Relaxed crystal structures

Fe2CuGe (F-43m), relaxed in r2SCAN:
{"group": "F-43m", "cell": {"a": 5.814}, "sites": [["Ge", "4a", 0, 0, 0], ["Fe", "4b", 0.5, 0.5, 0.5], ["Fe", "4c", 0.25, 0.25, 0.25], ["Cu", "4d", 0.75, 0.75, 0.75]]}

Fe3Co3Ge2 (P-4m2), relaxed in r2SCAN:
{"group": "P-4m2", "cell": {"a": 4.01, "c": 5.702}, "sites": [["Fe", "1a", 0, 0, 0], ["Co", "1b", 0.5, 0.5, 0], ["Co", "1c", 0.5, 0.5, 0.5], ["Co", "1d", 0, 0, 0.5], ["Ge", "2g", 0, 0.5, 0.2511], ["Fe", "2g", 0, 0.5, 0.7528]]}

Fe4Co5Ge3 (Imm2), relaxed in r2SCAN:
{"group": "Imm2", "cell": {"a": 4.019, "b": 12.063, "c": 5.687}, "sites": [["Fe", "2a", 0, 0, 0], ["Co", "4d", 0, 0.3334, 0.0003], ["Co", "2a", 0, 0, 0.5023], ["Co", "4d", 0, 0.3314, 0.499], ["Ge", "2b", 0, 0.5, 0.2517], ["Ge", "4d", 0, 0.1656, 0.2495], ["Fe", "2b", 0, 0.5, 0.7472], ["Fe", "4d", 0, 0.1656, 0.752]]}

Fe4Co5Ge3 (I-4m2), relaxed in r2SCAN:
{"group": "I-4m2", "cell": {"a": 4.018, "c": 17.098}, "sites": [["Fe", "2a", 0, 0, 0], ["Co", "4e", 0, 0, 0.3328], ["Co", "2b", 0, 0, 0.5], ["Co", "4e", 0, 0, 0.168], ["Ge", "2d", 0, 0.5, 0.75], ["Ge", "4f", 0, 0.5, 0.0833], ["Fe", "2c", 0, 0.5, 0.25], ["Fe", "4f", 0, 0.5, 0.5824]]}

Fe3Co3Ge2 (Pn-3m), relaxed in r2SCAN:
{"group": "Pn-3m", "origin": 1, "cell": {"a": 5.682}, "sites": [["Fe", "2a", 0, 0, 0], ["Co", "6d", 0, 0.5, 0.5], ["Ge", "4b", 0.25, 0.25, 0.25], ["Fe", "4c", 0.75, 0.75, 0.75]]}

Fe4Co5Ge3 (P3m1), relaxed in r2SCAN:
{"group": "P3m1", "cell": {"a": 4.02, "c": 9.854}, "sites": [["Fe", "1a", 0, 0, 0], ["Ge", "1a", 0, 0, 0.2486], ["Co", "1a", 0, 0, 0.4997], ["Fe", "1a", 0, 0, 0.7525], ["Co", "1c", "2/3", "1/3", 0.3356], ["Ge", "1c", "2/3", "1/3", 0.5844], ["Co", "1c", "2/3", "1/3", 0.8314], ["Fe", "1c", "2/3", "1/3", 0.083], ["Co", "1b", "1/3", "2/3", 0.6669], ["Ge", "1b", "1/3", "2/3", 0.9199], ["Co", "1b", "1/3", "2/3", 0.1717], ["Fe", "1b", "1/3", "2/3", 0.4179]]}

Fe4Co5Ge3 (Pmmm), relaxed in r2SCAN:
{"group": "Pmmm", "cell": {"a": 3.981, "b": 3.984, "c": 8.795}, "sites": [["Ge", "1a", 0, 0, 0], ["Ge", "2q", 0, 0, 0.3325], ["Fe", "1f", 0.5, 0.5, 0], ["Fe", "2t", 0.5, 0.5, 0.3337], ["Co", "2s", 0.5, 0, 0.1649], ["Co", "2r", 0, 0.5, 0.1646], ["Fe", "1d", 0.5, 0, 0.5], ["Co", "1g", 0, 0.5, 0.5]]}
